Relaxed structures: La(001) on YF3(111) (β-YF3 structure)

The metal film is strained to fit the substrate, and the learned potential PET-MAD placed it. DFT then relaxed the substrate's upper half and the film's two nearest planes, with the rest of the film rigid.

The interface (72 F, 36 La and 24 Y atoms), relaxed in r2SCAN+rVV10:
132
Lattice="2.4516 7.7232 0 -12.9627 7.7232 0 0 0 30.5117" pbc="T T F"
F -8.694 6.795 5.5
F -0.987 6.795 5.5
F -11.909 9.052 5.818
F -4.202 9.052 5.818
F -0.97 3.662 6.091
F -3.184 5.338 6.112
F -6.226 11.386 6.091
F -8.44 13.062 6.112
Y -10.653 7.451 6.529
Y -2.945 7.451 6.529
F -8.822 8.984 6.56
F -1.115 8.984 6.56
F -5.092 3.462 6.693
F -10.348 11.185 6.693
Y -7.254 7.324 7.004
Y 0.453 7.324 7.004
Y -2.931 3.373 7.166
Y -8.186 11.096 7.166
F -1.231 1.601 7.388
F -5.026 6.955 7.369
F -6.487 9.325 7.388
F -10.282 14.678 7.369
Y 0.62 2.959 7.475
Y -4.636 10.682 7.475
F -6.847 5.274 7.773
F 0.86 5.274 7.773
F -9.194 6.739 8.098
F -1.487 6.739 8.098
F -10.951 8.944 8.188
F -3.244 8.944 8.188
F -1.248 3.982 8.595
F -6.503 11.705 8.595
F -3.597 4.926 8.676
F -8.853 12.649 8.676
F -3.288 2.166 9.217
F -6.89 7.483 9.17
F 0.817 7.483 9.17
F -8.543 9.89 9.217
F -5.745 3.548 9.325
F -11 11.271 9.325
Y -5.464 5.787 9.659
Y -10.72 13.51 9.659
F 0.08 1.859 9.787
F -5.176 9.582 9.787
F -11.321 7.111 9.885
F -3.614 7.111 9.885
Y -1.919 5.577 10.059
Y -7.174 13.301 10.059
Y -10.677 9.29 10.393
Y -2.983 9.275 10.397
F -1.288 7.736 10.562
F -8.992 7.75 10.585
F -7.415 5.271 10.67
F 0.277 5.266 10.662
Y -1.884 1.347 10.809
Y -7.131 9.089 10.833
F -1.617 3.573 11.127
F -6.851 11.322 11.149
F -9.236 12.691 11.23
F -4.014 4.969 11.255
F -5.724 7.358 11.303
F 2.001 7.358 11.283
F -3.732 2.252 11.785
F -8.977 9.987 11.815
F -11.305 10.903 11.88
F -3.599 10.921 11.864
F -1.675 5.829 12.289
F -9.293 5.885 12.287
F -11.072 8.223 12.38
F -3.33 8.155 12.382
F -0.494 1.885 12.667
F -5.729 9.644 12.657
Y -0.182 4.138 12.818
F 0.108 7.904 12.875
Y -5.42 11.917 12.855
F 1.696 5.479 12.983
F -7.58 7.944 12.955
F -6.011 5.497 13.08
Y -4.321 3.847 13.272
Y -9.596 11.649 13.296
Y -5.342 7.601 13.529
Y 2.308 7.56 13.509
F -8.926 13.796 13.834
F -2.135 3.606 13.904
Y -9.554 7.486 13.916
F -7.412 11.487 13.887
Y -1.778 7.416 14.004
F -3.711 5.94 14.068
F -0.482 5.62 14.435
F -1.54 9.627 14.362
F -9.412 9.683 14.374
F -3.907 11.104 14.361
F -11.665 11.172 14.437
F -8.301 5.713 14.625
F -3.717 8.323 14.847
F -11.547 8.354 14.921
La -2.278 2.235 16.284
La -7.071 12.079 16.459
La -3.976 10.03 16.628
La -10.494 10.173 16.595
La 0.495 5.712 16.658
La -4.333 5.81 16.749
La -7.176 7.463 16.891
La -9.498 14.557 16.904
La -1.772 7.686 18.017
La -9.528 7.528 19.328
La -1.763 4.768 19.404
La -4.34 2.791 19.496
La -7.072 5.042 19.477
La 0.98 7.907 19.562
La -12.08 10.204 19.601
La -7.106 10.154 19.643
La -4.622 7.571 19.684
La -9.674 12.81 19.778
La -1.798 2.491 22.204
La -4.406 5.066 22.204
La 0.732 5.066 22.204
La -12.153 7.64 22.204
La -7.015 7.64 22.204
La -1.877 7.64 22.204
La -9.623 10.215 22.204
La -4.485 10.215 22.204
La -7.093 12.789 22.204
La 0.771 2.491 24.819
La -6.976 5.066 24.819
La -1.837 5.066 24.819
La -9.584 7.64 24.819
La -4.446 7.64 24.819
La 0.692 7.64 24.819
La -7.054 10.215 24.819
La -1.916 10.215 24.819
La -9.662 12.789 24.819

The strained film alone (36 La atoms), relaxed in r2SCAN+rVV10:
36
Lattice="2.4516 7.7232 0 -12.9627 7.7232 0 0 0 30.5117" pbc="T T F"
La -1.796 2.497 17.013
La -9.637 10.203 17.045
La -4.481 10.213 17.032
La -4.411 5.067 17.053
La 0.733 5.051 17.054
La -12.168 7.612 17.081
La -7.011 7.637 17.089
La -1.863 7.628 17.085
La -7.09 12.86 17.065
La 0.757 2.499 19.596
La -6.945 5.077 19.625
La -1.858 5.079 19.621
La -9.587 7.622 19.612
La 0.712 7.63 19.63
La -4.445 7.651 19.612
La -7.033 10.208 19.638
La -1.915 10.198 19.615
La -9.645 12.796 19.649
La -1.798 2.491 22.204
La -4.406 5.066 22.204
La 0.732 5.066 22.204
La -12.153 7.64 22.204
La -7.015 7.64 22.204
La -1.877 7.64 22.204
La -9.623 10.215 22.204
La -4.485 10.215 22.204
La -7.093 12.789 22.204
La 0.771 2.491 24.819
La -6.976 5.066 24.819
La -1.837 5.066 24.819
La -9.584 7.64 24.819
La -4.446 7.64 24.819
La 0.692 7.64 24.819
La -7.054 10.215 24.819
La -1.916 10.215 24.819
La -9.662 12.789 24.819

The substrate's slab alone (72 F and 24 Y atoms), relaxed in r2SCAN+rVV10:
96
Lattice="2.4516 7.7232 0 -12.9627 7.7232 0 0 0 30.5117" pbc="T T F"
F -8.694 6.795 5.5
F -0.987 6.795 5.5
F -11.909 9.052 5.818
F -4.202 9.052 5.818
F -0.97 3.662 6.091
F -3.184 5.338 6.112
F -6.226 11.386 6.091
F -8.44 13.062 6.112
Y -10.653 7.451 6.529
Y -2.945 7.451 6.529
F -8.822 8.984 6.56
F -1.115 8.984 6.56
F -5.092 3.462 6.693
F -10.348 11.185 6.693
Y -7.254 7.324 7.004
Y 0.453 7.324 7.004
Y -2.931 3.373 7.166
Y -8.186 11.096 7.166
F -1.231 1.601 7.388
F -5.026 6.955 7.369
F -6.487 9.325 7.388
F -10.282 14.678 7.369
Y 0.62 2.959 7.475
Y -4.636 10.682 7.475
F -6.847 5.274 7.773
F 0.86 5.274 7.773
F -9.194 6.739 8.098
F -1.487 6.739 8.098
F -10.951 8.944 8.188
F -3.244 8.944 8.188
F -1.248 3.982 8.595
F -6.503 11.705 8.595
F -3.597 4.926 8.676
F -8.853 12.649 8.676
F -3.288 2.166 9.217
F -6.89 7.483 9.17
F 0.817 7.483 9.17
F -8.543 9.89 9.217
F -5.745 3.548 9.325
F -11 11.271 9.325
Y -5.464 5.787 9.659
Y -10.72 13.51 9.659
F 0.08 1.859 9.787
F -5.176 9.582 9.787
F -11.321 7.111 9.885
F -3.614 7.111 9.885
Y -1.919 5.577 10.059
Y -7.174 13.301 10.059
Y -10.697 9.302 10.375
Y -2.99 9.302 10.375
F -7.43 5.317 10.629
F 0.277 5.317 10.629
F -8.992 7.761 10.596
F -1.285 7.761 10.596
Y -1.881 1.395 10.816
Y -7.136 9.118 10.816
F -1.585 3.598 11.156
F -6.84 11.321 11.156
F -4.062 4.945 11.255
F -5.725 7.387 11.299
F 1.982 7.387 11.299
F -9.317 12.669 11.255
F -9.019 9.959 11.784
F -1.312 9.959 11.784
F -11.381 10.891 11.873
F -3.674 10.891 11.873
F -9.351 5.908 12.283
F -1.644 5.908 12.283
F -11.125 8.141 12.361
F -3.418 8.141 12.361
F -0.513 1.879 12.712
F -5.769 9.602 12.712
Y -0.274 4.183 13.036
Y -5.529 11.906 13.036
F -6.135 5.537 13.073
F 1.572 5.537 13.073
F -7.584 7.918 13.117
F 0.124 7.918 13.117
Y -4.436 3.765 13.304
Y -9.691 11.488 13.304
Y -5.356 7.541 13.453
Y 2.351 7.541 13.453
F -2.274 3.677 13.788
F -7.53 11.401 13.788
F -3.791 5.882 13.887
Y -9.668 7.421 13.922
Y -1.961 7.421 13.922
F -9.046 13.605 13.887
F -9.432 9.53 14.356
F -1.725 9.53 14.356
F -11.64 11.208 14.4
F -3.933 11.208 14.4
F -8.424 5.815 14.663
F -0.717 5.815 14.663
F -11.624 8.066 14.96
F -3.917 8.066 14.96

The strained film alone (36 La atoms), relaxed in r2SCAN+rVV10:
36
Lattice="2.4516 7.7232 0 -12.9627 7.7232 0 0 0 30.5117" pbc="T T F"
La -1.975 3.033 17.184
La -4.583 5.607 17.184
La 0.555 5.607 17.184
La -12.329 8.181 17.184
La -7.191 8.182 17.184
La -2.053 8.182 17.184
La -9.799 10.756 17.184
La -4.661 10.756 17.184
La -7.269 13.33 17.184
La -4.543 3.033 19.73
La 0.595 3.033 19.73
La -7.151 5.607 19.73
La -2.013 5.607 19.73
La -9.759 8.181 19.73
La -4.621 8.182 19.73
La 0.517 8.181 19.73
La -7.229 10.756 19.73
La -9.837 13.33 19.73
La -1.974 3.033 22.39
La -4.582 5.607 22.39
La 0.556 5.607 22.39
La -12.329 8.182 22.39
La -7.191 8.182 22.39
La -2.052 8.182 22.39
La -9.799 10.756 22.39
La -4.661 10.756 22.39
La -7.269 13.33 22.39
La -4.543 3.033 25.005
La 0.595 3.033 25.005
La -7.151 5.607 25.005
La -2.013 5.607 25.005
La -9.76 8.182 25.005
La -4.622 8.182 25.005
La 0.517 8.182 25.005
La -7.23 10.756 25.005
La -9.838 13.331 25.005
